Relaxed surfaces of GaAl3O6 (P-1)

Miller indices refer to the conventional cell with roughly a = 5.7 Å, b = 5.9 Å, c = 6.2 Å, alpha = 76.2°, beta = 76.3°, gamma = 90.0°. A slab's termination, or an adsorbate's site, needn't be the most stable one. Unless it was free, the lattice is the bulk crystal's, which may come from another functional.

A (100) slab (12 Al, 4 Ga and 24 O atoms), relaxed in r2SCAN:
40
Lattice="5.8635 0 0 1.465 5.9527 0 0 0 24.2642" pbc="T T F"
O 5.849 4.374 7.063
O 2.935 4.524 7.228
O 5.88 1.121 7.661
O 2.893 1.156 7.658
Ga 5.843 5.931 7.944
Al 1.463 0.083 8.03
Al 5.849 2.929 7.974
Al 2.926 2.995 7.979
O 1.451 3.03 8.952
O 4.393 3.022 8.971
O 5.849 5.593 9.856
O 2.921 5.699 9.853
Ga 1.461 2.654 10.726
Al 4.387 2.682 10.665
O 2.984 1.692 10.889
O 5.795 1.697 10.897
Al 1.445 5.815 10.981
Al 4.391 5.806 11.01
O 1.485 4.127 11.812
O 4.37 4.063 11.761
O 4.382 0.026 12.453
O 1.497 0.09 12.503
Al 2.941 4.3 13.255
Al 5.887 4.291 13.283
O 2.883 2.461 13.375
O 5.935 2.456 13.367
Ga 4.407 1.499 13.538
Al 1.48 1.471 13.599
O 4.411 4.407 14.411
O 1.483 4.513 14.408
O 1.474 1.132 15.293
O 4.416 1.123 15.312
Al 4.405 4.07 16.234
Al 2.941 1.159 16.285
Al 5.881 1.224 16.291
Ga 1.489 4.175 16.32
O 2.974 2.998 16.606
O 5.851 3.032 16.603
O 4.397 5.582 17.036
O 1.483 5.732 17.201

A (100) slab (18 Al, 6 Ga and 36 O atoms), relaxed in r2SCAN with the first 24 atoms held:
60
Lattice="5.8635 0 0 1.465 5.9527 0 0 0 29.7625" pbc="T T F"
O 4.385 4.039 11.764
O 1.481 4.086 11.796
O 1.482 0.114 12.5
O 4.386 0.067 12.468
Al 2.938 4.226 13.133
Al 5.863 4.222 13.137
O 2.884 2.394 13.464
O 5.915 2.39 13.459
Al 1.469 1.403 13.762
Ga 4.398 1.409 13.759
O 1.469 4.585 14.241
O 4.4 4.521 14.28
O 1.468 1.017 15.482
O 4.4 0.953 15.522
Ga 1.471 4.129 16.004
Al 4.399 4.135 16
O 2.985 3.144 16.298
O 5.817 3.147 16.303
Al 2.931 1.312 16.629
Al 5.869 1.316 16.626
O 4.386 5.424 17.262
O 1.482 5.471 17.294
O 1.483 1.498 17.999
O 4.388 1.452 17.967
O 5.854 4.384 7.072
O 2.946 4.532 7.238
O 5.888 1.119 7.675
O 2.904 1.154 7.674
Al 5.855 2.929 7.965
Al 2.937 2.995 7.973
Ga 5.852 5.928 7.976
Al 1.472 0.083 8.054
O 1.458 3.034 8.935
O 4.402 3.022 8.968
O 5.859 5.605 9.892
O 2.931 5.711 9.881
Ga 1.467 2.626 10.694
Al 4.397 2.665 10.656
O 2.991 1.713 10.899
O 5.804 1.713 10.906
Al 1.457 5.848 11.038
Al 4.4 5.848 11.053
Al 2.933 5.642 18.71
Al 5.876 5.642 18.725
O 2.877 3.825 18.863
O 5.928 3.825 18.857
Al 1.471 2.873 19.107
Ga 4.402 2.912 19.069
O 4.402 5.78 19.881
O 1.475 5.885 19.87
O 1.466 2.516 20.794
O 4.41 2.504 20.827
Al 4.397 5.455 21.709
Al 2.931 2.542 21.79
Al 5.877 2.609 21.798
Ga 1.481 5.562 21.787
O 2.965 4.384 22.088
O 5.844 4.419 22.088
O 2.922 1.006 22.525
O 5.878 1.154 22.691
